Relaxed surfaces of NbMg2N3 (C2/c)

Miller indices refer to the conventional cell with roughly a = 5.5 Å, b = 9.0 Å, c = 5.5 Å, beta = 112.0°. A slab's termination, or an adsorbate's site, needn't be the most stable one. Unless it was free, the lattice is the bulk crystal's, which may come from another functional.

A (131) slab (20 Mg, 30 N and 10 Nb atoms), relaxed in r2SCAN with the first 12 atoms held:
60
Lattice="6.8578 0 0 2.7858 8.3445 0 0 0 23.6125" pbc="T T F"
N 5.9 3.92 11.727
Mg 2.428 0.344 11.783
Mg 5.151 1.744 11.811
N 3.102 2.438 11.806
Mg 1.053 3.131 11.802
Mg 3.776 4.531 11.83
N 8.559 5.341 11.823
Nb 6.541 5.917 11.814
N 4.495 6.61 11.806
Nb 2.448 7.303 11.799
N 7.288 7.879 11.79
N 7.161 0.955 11.886
N 0.446 0.981 7.384
Mg 5.215 1.742 7.433
Mg 1.111 3.212 7.415
Mg 3.857 4.579 7.418
N 1.846 5.364 7.37
Mg 6.55 5.958 7.428
N 4.505 6.765 7.401
N 7.353 8.011 7.408
N 3.099 2.364 7.548
N 5.902 3.88 7.536
Nb 2.288 0.372 7.61
Nb 9.196 7.234 7.599
N 2.411 0.402 9.534
Nb 6.02 3.837 9.513
N 5.121 1.859 9.648
Nb 3.238 2.56 9.612
N 7.894 3.157 9.63
N 3.806 4.429 9.613
Mg 1.775 5.213 9.623
Mg 4.505 6.569 9.63
N 9.293 7.297 9.596
Mg 7.23 8.011 9.631
Mg 7.191 1.081 9.697
N 6.515 5.855 9.733
Mg 5.871 3.794 13.915
N 2.474 7.364 13.879
N 2.398 0.446 14
N 5.167 1.718 13.983
Nb 2.966 2.316 14
N 1.083 3.016 13.964
Mg 1.759 5.209 13.982
N 6.554 5.922 14.017
Mg 4.484 6.65 13.983
Mg 7.215 8.007 13.99
Nb 7.041 1.038 14.099
N 3.792 4.473 14.078
Nb 3.916 4.503 16.002
Nb 6.652 5.986 16.013
N 7.159 0.996 16.077
N 3.104 2.511 16.065
Mg 2.347 0.296 16.194
Mg 5.093 1.663 16.198
Mg 7.847 3.133 16.18
N 5.758 3.894 16.228
N 8.494 5.209 16.204
N 4.485 6.455 16.212
Mg 2.44 7.261 16.184
N 7.143 7.856 16.243

A (10-1) slab (20 Mg, 30 N and 10 Nb atoms), relaxed in r2SCAN with the first 12 atoms held:
60
Lattice="6.1272 0 0 0 9.2077 0 0 0 23.7803" pbc="T T F"
N 5.362 5.303 11.789
N 2.299 8.509 11.789
Nb 0.812 0.778 11.89
Mg 3.876 0.774 11.89
N 2.344 2.302 11.89
N 5.408 2.302 11.89
Mg 0.812 3.83 11.89
Nb 3.876 3.826 11.89
Mg 0.812 6.872 11.89
Mg 3.876 6.939 11.89
N 2.389 5.303 11.992
N 5.453 8.509 11.992
Mg 0.784 0.79 7.45
N 2.243 2.336 7.439
N 5.307 2.267 7.439
Mg 3.848 3.813 7.45
N 2.213 5.303 7.373
N 5.276 8.508 7.373
Mg 0.723 6.936 7.455
Mg 3.787 6.876 7.455
Nb 4.003 0.742 7.622
Nb 0.939 3.862 7.622
N 5.391 5.309 7.61
N 2.328 8.503 7.61
N 3.854 0.726 9.571
N 0.79 3.878 9.571
Nb 5.234 5.42 9.622
Nb 2.17 8.391 9.622
Mg 2.35 2.313 9.69
Mg 5.414 2.291 9.69
Mg 2.288 5.377 9.727
N 0.802 6.934 9.691
N 3.865 6.878 9.691
Mg 5.352 8.435 9.727
N 0.84 0.706 9.79
N 3.904 3.898 9.79
N 0.784 0.706 13.991
N 3.848 3.898 13.991
Mg 2.338 2.291 14.09
Mg 5.402 2.313 14.09
Mg 5.464 5.377 14.053
N 0.823 6.934 14.089
N 3.886 6.878 14.089
Mg 2.4 8.435 14.053
N 3.898 0.726 14.209
N 0.834 3.878 14.209
Nb 2.518 5.42 14.159
Nb 5.581 8.391 14.159
Nb 3.749 0.742 16.158
Nb 0.685 3.862 16.158
N 2.36 5.309 16.171
N 5.424 8.503 16.171
Mg 0.84 0.79 16.331
N 2.445 2.267 16.341
N 5.508 2.336 16.341
Mg 3.904 3.813 16.331
Mg 0.901 6.936 16.325
Mg 3.965 6.876 16.325
N 5.539 5.303 16.408
N 2.475 8.508 16.408
